Relaxed surfaces of La3MoO6 (R-3)

Miller indices refer to the conventional cell with roughly a = 10.1 Å, c = 11.4 Å. A slab's termination, or an adsorbate's site, needn't be the most stable one. Unless it was free, the lattice is the bulk crystal's, which may come from another functional.

A (21-34) slab with H added as an adsorbate (1 H, 24 La, 8 Mo and 48 O atoms, net moment 0.8 μB), relaxed in r2SCAN with the first 40 atoms held:
81
Lattice="6.9038 0 0 1.1516 22.3396 0 0 0 22.7283" pbc="T T F"
O 4.726 18.127 6.697
La 4.88 10.056 6.766
La 7.29 13.991 6.822
O 6.297 20.592 6.77
O 0.919 6.594 6.922
O 2.743 9.449 6.945
La 3.987 20.439 6.913
O 6.579 11.818 6.978
O 2.548 14.417 7.013
Mo 6.702 18.58 7.001
O 3.044 0.389 7.111
O 5.902 2.895 7.083
La 2.79 16.846 7.109
La 5.399 0.651 7.248
Mo 2.852 7.21 7.199
O 7.245 16.454 7.207
La 0.834 4.32 7.335
O 3.202 5.285 7.263
O 1.917 19.056 7.336
O 4.864 7.899 7.389
La 4.31 3.784 8.681
O 4.309 11.385 8.679
O 0.218 0.134 8.825
La 6.635 7.49 8.787
O 5.928 14.009 8.778
O 2.006 2.932 8.883
O 2.165 7.729 8.979
La 3.534 13.693 9.027
O 6.318 18.774 8.973
Mo 2.297 0.772 9.059
O 6.331 5.11 9.146
La 2.211 10.19 9.092
Mo 6.324 11.942 9.059
O 3.58 16.154 9.14
O 3.739 20.951 9.236
O 4.375 1.409 9.294
O 6.721 9.874 9.341
La 6.013 16.393 9.332
O 1.436 12.498 9.44
La 1.435 20.099 9.438
La 4.907 19.578 10.83
La 6.067 0.858 10.916
O 7.648 15.968 10.943
O 2.555 18.723 11.016
O 1.623 1.107 11.123
O 3.91 4.683 11.051
La 3.151 7.04 11.138
O 3.206 9.492 11.114
O 5.642 12.293 11.086
O 6.846 20.908 11.115
La 1.714 3.515 11.228
Mo 5.936 5.319 11.246
O 5.617 7.445 11.209
Mo 2.831 16.575 11.21
O 3.108 14.392 11.36
O 4.922 17.178 11.399
O 6.246 3.258 11.503
O 1.045 5.919 11.549
La 5.556 9.937 11.52
La 0.774 13.589 11.589
O 1.927 11.92 12.754
O 4.256 20.621 12.846
Mo 2.372 10.032 12.874
La 4.26 13.065 12.879
O 4.744 0.936 12.97
O 7.306 9.523 12.981
La 6.6 16.741 12.998
O 2.046 16.961 13.128
La 2.321 0.456 13.243
O 2.515 7.949 13.179
O 6.094 14.405 13.169
O 2.558 2.895 13.311
La 4.748 3.284 13.35
O 5.7 5.442 13.324
O 4.198 10.684 13.298
O 6.764 19.08 13.314
La 2.191 19.321 13.272
Mo 6.339 21.142 13.329
La 7.213 7.236 13.355
O 1.463 21.605 13.476
H 5.75 21.419 15

A (21-34) slab with H added as an adsorbate (1 H, 24 La, 8 Mo and 48 O atoms, net moment 1 μB), relaxed in HSE06+D4 with the first 40 atoms held:
81
Lattice="6.9038 0 0 1.1516 22.3396 0 0 0 22.7283" pbc="T T F"
O 4.726 18.127 6.697
La 4.88 10.056 6.766
La 7.29 13.991 6.822
O 6.297 20.592 6.77
O 0.919 6.594 6.922
O 2.743 9.449 6.945
La 3.987 20.439 6.913
O 6.579 11.818 6.978
O 2.548 14.417 7.013
Mo 6.702 18.58 7.001
O 3.044 0.389 7.111
O 5.902 2.895 7.083
La 2.79 16.846 7.109
La 5.399 0.651 7.248
Mo 2.852 7.21 7.199
O 7.245 16.454 7.207
La 0.834 4.32 7.335
O 3.202 5.285 7.263
O 1.917 19.056 7.336
O 4.864 7.899 7.389
La 4.31 3.784 8.681
O 4.309 11.385 8.679
O 0.218 0.134 8.825
La 6.635 7.49 8.787
O 5.928 14.009 8.778
O 2.006 2.932 8.883
O 2.165 7.729 8.979
La 3.534 13.693 9.027
O 6.318 18.774 8.973
Mo 2.297 0.772 9.059
O 6.331 5.11 9.146
La 2.211 10.19 9.092
Mo 6.324 11.942 9.059
O 3.58 16.154 9.14
O 3.739 20.951 9.236
O 4.375 1.409 9.294
O 6.721 9.874 9.341
La 6.013 16.393 9.332
O 1.436 12.498 9.44
La 1.435 20.099 9.438
La 4.912 19.581 10.791
La 6.068 0.861 10.877
O 7.665 15.96 10.903
O 3.912 4.694 11.02
O 2.568 18.714 10.977
O 1.611 1.119 11.09
La 3.146 7.037 11.068
O 3.215 9.487 11.08
O 5.67 12.277 11.082
O 6.835 20.916 11.055
La 1.708 3.517 11.195
Mo 5.942 5.308 11.217
O 5.606 7.433 11.177
Mo 2.843 16.577 11.179
O 3.119 14.378 11.33
O 4.937 17.181 11.361
O 6.251 3.251 11.465
O 1.054 5.915 11.509
La 5.554 9.922 11.469
La 0.793 13.58 11.564
O 1.944 11.887 12.683
Mo 2.399 10.019 12.826
La 4.291 13.056 12.818
O 4.273 20.62 12.788
O 4.751 0.925 12.907
O 7.33 9.511 12.856
La 6.631 16.749 12.937
O 2.516 7.969 13.116
O 6.099 14.406 13.105
O 2.055 16.968 13.084
La 2.341 0.446 13.162
O 2.578 2.88 13.24
O 6.799 19.067 13.235
La 2.209 19.323 13.218
La 4.751 3.281 13.28
O 5.73 5.42 13.297
La 7.215 7.231 13.264
O 4.196 10.667 13.252
Mo 6.361 21.136 13.258
O 1.496 21.584 13.396
H 5.782 21.406 14.932

A (11-20) slab (24 La, 8 Mo and 48 O atoms), relaxed in r2SCAN+rVV10+U:
80
Lattice="6.9044 0 0 -0.9858 9.3576 0 0 0 35.7744" pbc="T T F"
La 0.974 6.816 8.147
O 6.036 3.428 8.629
O 1.43 8.749 8.687
La 3.781 3.729 8.924
O 6 6.471 9.167
La 0.385 1.526 9.438
O 1.716 5.069 9.467
O 2.794 2.008 9.715
O 5.469 0.273 9.914
Mo -0.355 4.708 10.25
Mo 3.385 0.122 10.48
O 4.508 4.55 10.916
La 5.485 7.829 11.143
O 1.301 0.106 11.171
O 0.134 2.958 11.359
O 3.103 7.651 11.524
La 2.363 5.473 11.882
O 0.022 5.908 11.976
O 3.809 1.024 12.393
La 4.988 2.992 12.773
La 1.514 1.674 12.934
O 2.715 3.645 13.433
O 5.441 8.164 13.609
La 3.077 8.516 13.861
O 2.251 6.331 14.14
O 6.402 1.78 14.293
La -0.192 6.267 14.386
O 5.065 4.596 14.625
O 2.018 0.124 14.747
Mo 2.979 4.669 15.346
Mo 5.906 9.338 15.365
O 0.897 4.731 16.029
O 3.88 9.193 16.052
La 6.112 3.107 16.283
O -0.499 7.554 16.429
O 3.673 2.977 16.555
La 2.832 0.797 16.941
O 0.435 1.145 17.107
O 3.289 5.735 17.245
La 0.988 6.329 17.896
La 4.439 7.71 17.881
O 2.137 8.303 18.53
O 5.978 3.536 18.669
La 3.58 3.884 18.835
O 2.739 1.704 19.22
O 5.925 6.485 19.348
La 0.3 1.575 19.493
O 1.547 4.845 19.724
O 4.529 9.308 19.747
Mo 3.432 0.013 20.429
Mo -0.479 4.701 20.411
O 4.394 4.557 21.028
O 1.347 0.085 21.151
La 5.618 7.772 21.39
O 0.009 2.9 21.484
O 3.176 7.708 21.635
La 2.35 5.524 21.915
O -0.014 5.876 22.166
O 3.696 1.036 22.342
La 4.897 3.005 22.841
La 1.423 1.689 23.005
O 2.602 3.659 23.38
O 5.403 8.127 23.801
La 3.062 8.566 23.894
O 2.325 6.387 24.254
O 6.277 1.721 24.416
O 5.111 4.575 24.602
La -0.057 6.208 24.632
O 1.9 0.126 24.86
Mo 3.028 4.555 25.293
Mo 5.779 9.328 25.527
O 0.943 4.405 25.859
O 3.617 2.664 26.044
La 6.024 3.155 26.337
O 3.706 8.964 26.309
O -0.579 7.563 26.609
La 2.629 0.95 26.85
O 0.374 1.252 27.145
O 4.006 5.27 27.091
La 4.446 7.211 27.622

A (21-34) slab (60 La, 20 Mo and 120 O atoms), relaxed in r2SCAN+rVV10+U with the first 80 atoms held:
200
Lattice="6.9044 0 0 0.9858 22.2747 0 0 0 35.5903" pbc="T T F"
La 4.436 12.85 14.189
O 4.379 20.435 14.189
O 4.981 0.759 14.286
La 6.725 16.553 14.308
O 7.291 9.167 14.374
La 2.591 0.443 14.544
O 2.146 11.992 14.455
O 2.258 16.756 14.533
O 5.401 5.48 14.553
Mo 2.466 9.827 14.611
Mo 6.412 20.964 14.611
O 2.675 2.897 14.689
O 6.436 14.173 14.669
La 2.342 19.21 14.678
O 2.787 7.661 14.766
O 4.546 10.486 14.848
La 5.113 3.1 14.913
O 6.856 18.894 14.936
La 0.497 6.803 15.033
O 1.54 21.493 15.033
La 3.943 6.298 16.312
O 3.886 13.883 16.312
La 6.232 10.002 16.431
O 5.474 16.482 16.408
O 6.798 2.616 16.497
O 1.653 5.441 16.578
Mo 1.974 3.275 16.734
O 1.765 10.204 16.656
Mo 5.919 14.412 16.734
La 3.084 16.166 16.667
O 5.894 21.203 16.676
O 5.943 7.622 16.792
La 1.849 12.658 16.801
O 3.168 18.621 16.812
O 2.294 1.11 16.889
O 4.053 3.935 16.971
La 5.606 18.823 17.036
O 6.364 12.342 17.059
La 6.908 0.252 17.155
O 1.047 14.941 17.156
O 3.393 7.332 18.435
La 4.436 22.022 18.435
O 4.981 9.931 18.531
La 5.739 3.45 18.554
O 7.291 18.339 18.62
O 2.146 21.164 18.701
O 1.272 3.653 18.779
La 2.591 9.615 18.789
O 5.401 14.652 18.799
O 5.45 1.07 18.915
La 1.356 6.107 18.924
Mo 5.426 7.861 18.857
O 2.675 12.069 18.935
Mo 2.466 18.998 18.857
O 2.787 16.833 19.012
O 4.546 19.658 19.094
O 5.871 5.791 19.182
La 5.113 12.272 19.159
O 0.554 8.39 19.279
La 7.401 15.975 19.278
O 2.9 0.78 20.558
La 3.943 15.47 20.558
O 4.488 3.38 20.654
O 6.798 11.787 20.743
La 6.232 19.173 20.677
O 1.653 14.612 20.824
La 2.098 3.063 20.912
O 4.908 8.1 20.922
O 1.765 19.376 20.902
Mo 4.933 1.309 20.98
Mo 1.974 12.447 20.98
O 5.943 16.793 21.038
La 1.849 21.83 21.047
O 2.182 5.518 21.058
O 2.294 10.281 21.135
O 4.053 13.106 21.217
La 4.62 5.72 21.282
O 6.364 21.514 21.305
O 6.965 1.839 21.401
La 6.908 9.423 21.401
O 4.67 18.054 7.941
O 6.209 20.439 7.938
La 7.326 13.895 8.146
La 3.885 20.355 8.11
La 4.955 9.913 8.184
O 6.486 11.796 8.215
O 6.112 2.71 8.333
O 1.036 6.356 8.286
O 2.604 14.377 8.254
Mo 6.661 18.481 8.308
O 3.214 0.326 8.364
O 2.8 9.312 8.395
La 5.592 0.491 8.547
O 7.256 16.325 8.529
La 2.805 16.774 8.463
La 1.105 4.1 8.637
O 4.991 7.715 8.593
O 1.874 18.956 8.612
O 3.359 5.089 8.654
Mo 2.973 7.105 8.668
La 4.563 3.646 9.898
La 6.712 7.206 10.013
O 4.242 11.303 10.007
O 5.902 13.948 10.025
O 1.402 22.228 10.106
O 2.252 2.764 10.217
Mo 6.265 11.858 10.326
La 3.504 13.61 10.273
O 6.462 18.551 10.339
Mo 2.51 0.643 10.355
O 6.615 9.752 10.438
O 3.793 20.687 10.437
O 6.63 4.845 10.49
O 2.151 7.662 10.487
La 2.185 10.08 10.46
O 3.63 16.097 10.476
O 4.6 1.204 10.593
O 1.393 12.498 10.575
La 6.096 16.224 10.692
La 1.495 19.931 10.807
O 3.962 4.677 12.084
La 4.931 19.421 12.066
La 6.266 0.831 12.192
O 5.529 7.281 12.228
O 0.884 15.712 12.253
O 2.653 18.542 12.342
O 1.784 0.996 12.414
O 5.932 12.017 12.444
La 1.898 3.475 12.508
Mo 5.982 5.196 12.515
La 3.135 6.955 12.48
Mo 2.958 16.394 12.515
O 6.931 20.707 12.549
O 3.175 9.474 12.575
O 3.273 14.203 12.62
O 5.04 17.056 12.735
La 5.588 9.623 12.755
O 6.408 3.135 12.856
La 0.978 13.347 12.912
O 1.107 5.725 12.975
O 3.332 16.549 22.615
La 3.462 8.927 22.679
O 4.936 19.138 22.734
La 5.756 12.65 22.835
O 6.304 5.217 22.856
O 4.414 1.566 23.041
O 1.167 8.071 22.971
O 1.265 12.8 23.015
Mo 1.482 5.88 23.076
O 5.412 10.257 23.146
La 1.305 15.318 23.111
Mo 5.362 17.077 23.076
La 2.542 18.799 23.082
O 1.787 3.731 23.248
O 2.656 21.277 23.177
O 3.556 6.561 23.338
O 5.816 14.993 23.362
La 5.079 21.443 23.398
La 6.413 2.852 23.525
O 7.383 17.596 23.506
La 2.945 2.342 24.783
La 5.249 6.05 24.898
O 3.047 9.775 25.016
O 6.744 21.069 24.997
O 0.81 6.177 25.115
La 2.255 12.193 25.13
O 2.288 14.611 25.103
O 4.714 17.428 25.101
O 0.647 1.586 25.153
O 4.729 12.521 25.153
Mo 1.93 21.63 25.235
O 4.883 3.723 25.251
La 0.936 8.664 25.317
Mo 5.08 10.416 25.264
O 2.188 19.509 25.373
O 3.038 0.046 25.485
O 5.443 8.326 25.565
O 7.102 10.971 25.584
La 4.632 15.067 25.577
La 6.782 18.627 25.692
Mo 1.467 15.168 26.922
O 1.081 17.184 26.936
O 2.566 3.317 26.979
O 6.354 14.558 26.997
La 3.335 18.173 26.953
La 5.753 21.783 27.043
La 1.635 5.499 27.127
O 4.089 5.948 27.061
O 1.639 12.961 27.196
O 1.226 21.947 27.226
Mo 4.683 3.793 27.282
O 1.836 7.896 27.337
O 3.404 15.917 27.305
O 5.232 19.563 27.257
La 4.018 8.378 27.445
O 4.858 10.477 27.375
La 6.389 12.361 27.406
La 0.555 1.918 27.48
O 6.675 4.22 27.649
O 5.136 1.834 27.652

A (21-31) slab (72 La, 24 Mo and 144 O atoms), relaxed in r2SCAN+rVV10+U with the first 78 atoms held:
240
Lattice="13.8089 0 0 -1.4786 14.9184 0 0 0 34.6587" pbc="T T F"
O 5.401 14.264 14.579
O 12.306 14.264 14.579
O 3.132 1.367 14.718
O 10.036 1.367 14.718
O 1.047 12.602 14.724
O 7.951 12.602 14.724
O 0.88 7.648 15.067
O 7.784 7.648 15.067
O 3.661 5.822 15.189
O 10.565 5.822 15.189
O 0.445 3.929 15.296
O 7.349 3.929 15.296
La 6.098 6.028 15.41
La 13.003 6.028 15.41
La 5.422 1.026 15.549
La 12.326 1.026 15.549
La 2.835 3.645 15.588
La 9.739 3.645 15.588
Mo 2.959 7.826 15.744
Mo 9.864 7.826 15.744
La 3.084 12.007 15.901
La 9.989 12.007 15.901
La 0.497 14.626 15.94
La 7.401 14.626 15.94
La -0.18 9.624 16.079
La 6.725 9.624 16.079
O 5.474 11.722 16.193
O 12.378 11.722 16.193
O 2.258 9.83 16.3
O 9.162 9.83 16.3
O 5.039 8.004 16.422
O 11.943 8.004 16.422
O 4.872 3.05 16.765
O 11.776 3.05 16.765
O 2.787 14.285 16.771
O 9.691 14.285 16.771
O 0.517 1.388 16.91
O 7.422 1.388 16.91
Mo 0 3.424 17.329
Mo 6.904 3.424 17.329
O -0.517 5.46 17.749
O 6.387 5.46 17.749
O 2.032 3.797 17.893
O 8.937 3.797 17.893
O 2.639 7.481 17.888
O 9.543 7.481 17.888
O 0.387 13.762 18.237
O 7.291 13.762 18.237
O 3.168 11.936 18.358
O 10.072 11.936 18.358
O -0.048 10.043 18.466
O 6.856 10.043 18.466
La 5.606 12.142 18.58
La 12.51 12.142 18.58
La 4.929 7.14 18.719
La 11.833 7.14 18.719
La 2.342 9.759 18.758
La 9.246 9.759 18.758
Mo 2.466 13.94 18.914
Mo 9.371 13.94 18.914
La 4.07 3.203 19.071
La 10.974 3.203 19.071
La 1.483 5.821 19.109
La 8.387 5.821 19.109
La 0.806 0.819 19.249
La 7.71 0.819 19.249
O 6.46 2.918 19.363
O 13.364 2.918 19.363
O 3.244 1.025 19.47
O 10.148 1.025 19.47
O 4.546 14.118 19.592
O 11.451 14.118 19.592
O 3.773 5.48 19.941
O 10.677 5.48 19.941
O 4.379 9.164 19.935
O 11.284 9.164 19.935
O 0.025 7.502 20.079
O 6.929 7.502 20.079
Mo 0.354 0.317 8.189
O 13.138 1.902 8.33
O 2.194 0.697 8.354
O 9.468 3.963 8.624
O 2.732 4.436 8.554
O 5.915 1.884 8.721
O 3.234 8.683 8.766
O 9.924 8.404 8.946
O 7.32 10.284 8.909
O 7.396 14.786 8.932
O -0.087 6.623 9.026
O 6.722 6.613 8.977
La 4.983 3.934 9.145
La 12.353 8.501 9.13
La 5.643 8.747 9.072
O 0.404 9.988 9.095
La 9.015 6.213 9.239
La 2.241 6.619 9.219
La 11.64 3.604 9.29
La 4.36 0.214 9.482
La 8.159 2.068 9.466
O 11.938 13.988 9.466
La 1.606 2.806 9.643
Mo 9.251 10.277 9.644
Mo 2.458 10.395 9.619
La 9.447 14.583 9.582
La 6.339 12.473 9.68
La -0.541 11.966 9.827
O 1.726 12.467 9.962
O 4.574 10.71 10.105
O 8.755 12.396 10.059
O 4.756 14.076 10.095
O 11.422 10.502 10.153
O 10.659 1.931 10.437
O 11.232 5.719 10.38
O 3.748 2.387 10.511
O 4.321 5.919 10.467
O -0.137 4.023 10.628
O 6.871 4.115 10.578
Mo -0.539 6.073 10.999
Mo 6.348 6.16 11.006
O 12.741 8.096 11.436
O 5.9 8.225 11.369
O 8.42 6.448 11.534
O 1.51 6.531 11.505
O 9.065 10.138 11.683
O 2.15 10.282 11.651
O 1.342 1.55 11.841
O 8.246 1.525 11.864
O 2.649 14.823 11.895
O 9.649 14.583 11.961
O -0.517 12.701 12.099
O 6.418 12.704 12.099
La 12.069 14.81 12.22
La 1.928 12.642 12.349
La 5.115 14.804 12.261
La 4.475 9.905 12.376
La 11.343 9.768 12.462
La 8.772 12.429 12.455
Mo 10.336 1.667 12.555
Mo 3.436 1.809 12.577
La 3.544 5.91 12.722
La 10.473 5.862 12.701
La 7.861 8.448 12.8
La 0.992 8.528 12.775
La 0.251 3.475 12.948
La 7.218 3.522 12.854
O 5.953 5.665 13.047
O 9.682 3.675 13.115
O 2.66 3.762 13.149
O 12.843 5.571 13.051
O 12.429 1.797 13.234
O 5.517 1.931 13.268
O 10.158 8.118 13.61
O 3.268 8.202 13.585
O 10.814 11.842 13.617
O 3.902 11.953 13.575
O -0.471 10.173 13.76
O 6.452 10.195 13.755
Mo -0.966 12.217 14.159
Mo 5.933 12.237 14.156
Mo -0.507 9.529 20.503
Mo 6.392 9.549 20.5
O -1.026 11.571 20.904
O 5.897 11.592 20.899
O 8.421 9.924 21.041
O 9.077 13.647 21.049
O 1.524 9.812 21.084
O 2.157 13.564 21.073
O 1.387 4.916 21.39
O 8.284 5.051 21.425
O 4.244 3.085 21.51
O 11.031 3.173 21.543
O 0.951 1.182 21.611
O 7.871 1.277 21.607
La 6.653 3.372 21.71
La -0.313 3.326 21.805
La 3.36 0.937 21.936
La 4.433 13.237 21.884
La 11.374 13.317 21.859
La 10.241 0.985 21.957
Mo 3.468 5.039 22.082
Mo 10.378 5.18 22.104
La 10.462 9.336 22.203
La 7.892 11.998 22.196
La 3.498 9.124 22.31
La 0.95 11.861 22.282
La 0.311 6.962 22.397
La 7.166 6.955 22.438
O 5.943 9.065 22.56
O 12.817 9.061 22.559
O 9.586 7.182 22.697
O 5.563 5.297 22.817
O 12.468 5.323 22.795
O 2.777 6.943 22.764
O 3.276 11.484 23.008
O 10.169 11.628 22.976
O 12.293 0.399 23.125
O 5.394 0.317 23.154
O 6.493 13.67 23.223
O -0.474 13.541 23.29
Mo 0.556 0.687 23.652
Mo 7.443 0.774 23.659
O 7.041 2.824 24.031
O 0.033 2.732 24.081
O 3.156 4.46 24.147
O 2.584 0.928 24.192
O 10.054 4.917 24.222
O 9.481 1.128 24.279
O 7.812 11.264 24.506
O 0.67 7.69 24.564
O 10.48 9.37 24.599
O 0.852 11.056 24.554
O 3.7 9.299 24.697
La 5.967 9.799 24.832
La 5.299 4.041 25.015
La -0.913 9.292 24.978
Mo 2.968 11.371 25.04
Mo 9.984 11.489 25.015
La 9.788 7.183 25.077
La 12.554 4.779 25.192
La 2.544 6.633 25.177
O 7.297 7.778 25.195
La 4.663 0.228 25.44
La 11.698 0.634 25.42
La 9.073 3.243 25.369
La 1.921 2.913 25.513
La 6.882 13.265 25.529
O 6.991 0.224 25.632
O 5.022 11.777 25.564
La -0.217 13.019 25.586
O 0.182 0.234 25.682
O 11.839 6.98 25.726
O 11.914 11.482 25.749
O 9.311 13.362 25.713
O 0.989 4.963 25.937
O 2.192 13.082 25.893
O 11.245 2.884 26.035
O 4.172 2.411 26.105
O 7.575 4.944 26.329
O 4.711 6.15 26.305
Mo 6.55 6.53 26.47

A (31-42) slab (36 La, 12 Mo and 72 O atoms), relaxed in r2SCAN+rVV10+U:
120
Lattice="6.9044 0 0 -1.9715 21.2699 0 0 0 28.3969" pbc="T T F"
O 1.252 2.505 8.336
La 2.952 3.952 8.333
La 1.863 8.287 8.442
O 4.254 12.787 8.386
O 1.5 14.33 8.405
O 5.219 3.597 8.563
O -0.296 8.768 8.639
O 1.71 18.593 8.607
Mo 6.182 1.762 8.734
La -0.919 14.305 8.717
O 2.14 6.062 8.766
O 4.665 16.24 8.809
La 5.29 10.715 8.934
Mo 2.254 12.515 9.003
O 4.215 1.04 9.12
O 2.908 10.318 9.069
La 2.337 16.427 9.093
O -1.764 21.017 9.056
La -0.514 18.919 9.295
O 0.123 12.174 9.463
La 2.94 20.198 9.85
La 2.076 1.181 10.135
O 0.132 16.738 10.284
O 4.463 6.337 10.553
O 6.674 2.024 10.673
O 3.015 3.822 10.747
O 1.799 8.036 10.728
O 4.45 18.431 10.668
La 5.562 4.189 10.826
O 0.602 20.176 10.835
Mo 2.433 5.958 10.921
La -0.718 7.75 10.855
Mo 5.022 16.41 10.877
O 2.461 12.356 11.039
O -1.303 14.36 11.048
O 5.158 9.989 11.16
O 2.967 16.015 11.381
O 0.347 5.688 11.537
La 2.736 10.026 11.57
La 0.121 12.585 11.876
O 2.962 20.723 12.286
La 3.614 13.928 12.471
O 2.1 1.216 12.576
La 0.865 16.393 12.596
La 6.527 1.07 12.824
O 0.745 10.469 12.864
O 5.26 3.182 13.044
O -1.53 16.556 12.985
La 4.049 18.655 13.038
Mo 0.888 20.455 12.957
O 2.733 5.774 13.063
La 2.881 3.337 13.245
O 5.066 12.111 13.198
O 1.302 14.07 13.25
O 5.956 7.93 13.259
Mo 5.592 10.02 13.294
O 1.646 18.457 13.339
O -1.204 20.231 13.589
O 3.548 9.574 13.781
La 0.492 6.128 13.939
La 3.948 7.253 14.457
O 0.891 3.808 14.615
O 3.673 14.421 14.807
Mo 5.752 3.362 15.102
O 5.387 5.452 15.137
O 0.823 16.194 15.057
O 1.166 20.582 15.146
O 6.278 1.27 15.198
La 1.559 10.045 15.151
O 1.707 7.608 15.333
O -0.821 10.199 15.352
Mo 1.58 14.196 15.439
La 5.324 15.996 15.358
O 3.999 18.096 15.411
O 3.695 2.913 15.532
La 4.817 12.312 15.572
O 2.339 12.166 15.82
La 1.603 18.259 15.8
La -1.145 20.724 15.925
O -0.493 13.928 16.11
La 4.318 0.796 16.52
La 1.703 3.355 16.826
O 4.092 7.693 16.859
O -0.499 18.636 17.015
O 6.186 3.393 17.236
O 3.771 20.291 17.348
O 1.979 1.026 17.357
La 5.157 5.632 17.541
Mo 2.006 7.424 17.475
Mo 4.351 18.242 17.519
La 5.782 9.193 17.57
O 1.425 9.56 17.649
O 1.866 14.475 17.561
O 2.641 5.345 17.669
O 4.67 11.357 17.723
O 4.923 16.221 17.728
O -0.023 7.044 17.843
O 2.336 17.913 18.112
La 2.364 12.201 18.261
La -0.471 14.453 18.546
O 4.317 1.208 18.933
La 2.982 15.732 19.101
O 1.531 3.064 19.327
O 0.225 12.342 19.276
O 4.232 13.634 19.34
La 0.131 18.225 19.303
Mo 2.185 0.866 19.393
La 6.054 2.666 19.462
O 2.3 7.32 19.63
O 4.707 18.412 19.587
Mo 5.162 11.62 19.662
La 3.387 20.347 19.679
O 4.736 4.613 19.758
O -0.779 9.785 19.833
O 0.758 16.058 19.789
O 0.185 0.595 20.01
La 2.577 5.095 19.955
O 0.968 20.321 19.991
La 1.488 9.43 20.063
O 3.188 10.876 20.06

A (21-31) slab (48 La, 16 Mo and 96 O atoms), relaxed in r2SCAN+rVV10+U:
160
Lattice="13.8089 0 0 -1.4786 14.9184 0 0 0 28.3192" pbc="T T F"
Mo 0.381 0.341 8.178
O 13.191 1.941 8.316
O 2.224 0.713 8.364
O 2.767 4.465 8.547
O 9.486 3.977 8.607
O 5.935 1.911 8.716
O 3.24 8.682 8.764
O 7.308 10.287 8.914
O 7.397 14.785 8.907
O -0.097 6.616 9.034
O 6.73 6.625 8.981
O 9.912 8.407 8.962
La 5.016 3.975 9.141
La 12.34 8.493 9.137
La 5.64 8.745 9.095
O 0.405 9.959 9.117
La 2.236 6.631 9.222
La 11.66 3.62 9.274
La 9.018 6.21 9.265
La 8.184 2.074 9.441
O 11.943 13.973 9.399
La 4.39 0.254 9.487
La 9.442 14.564 9.547
La 1.637 2.83 9.634
Mo 2.46 10.379 9.641
Mo 9.234 10.272 9.664
La 6.323 12.452 9.695
La -0.529 11.955 9.811
O 1.734 12.44 9.966
O 4.57 10.707 10.131
O 8.733 12.394 10.071
O 4.772 14.085 10.105
O 11.409 10.502 10.151
O 10.667 1.923 10.38
O 11.23 5.719 10.394
O 3.788 2.421 10.52
O 4.343 5.953 10.467
O -0.122 4.035 10.607
O 6.913 4.154 10.565
Mo -0.545 6.071 11.008
Mo 6.372 6.192 11.018
O 12.714 8.084 11.445
O 5.923 8.25 11.403
O 1.513 6.509 11.508
O 8.432 6.492 11.572
O 9.028 10.153 11.71
O 2.16 10.268 11.676
O 8.257 1.53 11.841
O 1.385 1.581 11.81
O 9.646 14.599 11.926
O 2.677 14.834 11.898
O -0.5 12.707 12.059
O 6.386 12.656 12.141
La 12.097 14.846 12.113
La 5.135 14.806 12.267
La 4.47 9.902 12.415
La 1.953 12.64 12.353
Mo 10.357 1.69 12.505
La 11.324 9.769 12.452
La 8.762 12.466 12.459
Mo 3.457 1.818 12.581
La 3.562 5.904 12.716
La 10.487 5.894 12.729
La 7.249 3.534 12.829
La 0.977 8.5 12.784
La 0.281 3.511 12.933
La 7.853 8.471 12.879
O 5.986 5.691 13.045
O 12.45 1.826 13.149
O 9.699 3.696 13.099
O 12.841 5.582 13.076
O 2.685 3.766 13.152
O 5.546 1.932 13.295
O 3.271 8.187 13.594
O 10.808 11.853 13.576
O 10.142 8.152 13.669
O -0.488 10.183 13.733
O 3.878 11.902 13.66
O 6.39 10.144 13.933
Mo -0.972 12.232 14.103
Mo 5.906 12.227 14.221
O 12.354 14.314 14.391
O 5.423 14.275 14.591
O 3.142 1.353 14.73
O 10.08 1.388 14.655
O 1.056 12.556 14.665
O 7.935 12.606 14.748
O 0.867 7.608 15.029
O 7.381 3.958 15.248
O 3.728 5.774 15.172
O 10.523 5.844 15.226
O 7.772 7.714 15.175
O 0.427 3.849 15.279
La 12.369 1.069 15.445
La 6.132 6.028 15.391
La 5.436 1.04 15.54
La 12.973 6.006 15.494
La 2.85 3.636 15.608
La 9.735 3.646 15.595
Mo 2.956 7.722 15.742
Mo 9.865 7.85 15.819
La 9.982 11.992 15.864
La 0.464 14.557 15.909
La 7.419 14.689 15.872
La 2.982 11.818 15.971
La -0.201 9.653 16.057
La 6.646 9.613 16.211
O 12.357 11.802 16.183
O 5.434 11.751 16.265
O 2.257 9.625 16.426
O 9.097 9.859 16.399
O 5.028 7.959 16.514
O 11.965 8.01 16.483
O 2.775 14.19 16.648
O 9.716 14.305 16.614
O 4.9 3.031 16.816
O 11.79 3.048 16.752
O 0.49 1.29 16.921
O 7.507 1.456 16.879
Mo 0.041 3.347 17.306
Mo 6.957 3.469 17.315
O 6.535 5.505 17.717
O -0.5 5.385 17.759
O 2.624 7.119 17.804
O 2.07 3.587 17.857
O 8.992 3.821 17.93
O 9.555 7.618 17.945
O 0.163 10.374 18.219
O 0.365 13.752 18.193
O 7.334 13.956 18.173
O 10.01 12.064 18.253
O 3.201 12.019 18.358
La 5.464 12.504 18.513
La 12.42 12.006 18.628
La 4.775 6.71 18.69
Mo 2.474 14.079 18.683
Mo 9.509 14.186 18.66
La 2.023 9.286 18.838
La 9.301 9.894 18.777
La 12.038 7.466 18.883
O 6.801 10.486 18.927
La 8.562 5.92 19.05
La 4.177 2.909 19.102
La 11.204 3.33 19.059
La 0.773 0.795 19.229
La 7.881 1.047 19.187
La 1.397 5.565 19.183
O 4.529 14.499 19.208
O 6.51 2.924 19.29
O 13.492 2.915 19.343
O 10.31 1.133 19.363
O 11.347 9.673 19.417
O 11.435 14.171 19.41
O 3.173 0.858 19.56
O 0.478 7.629 19.608
O 10.735 5.563 19.717
O 3.646 5.075 19.777
O 7.03 7.598 20.008
O 4.189 8.827 19.96
Mo 6.032 9.198 20.147
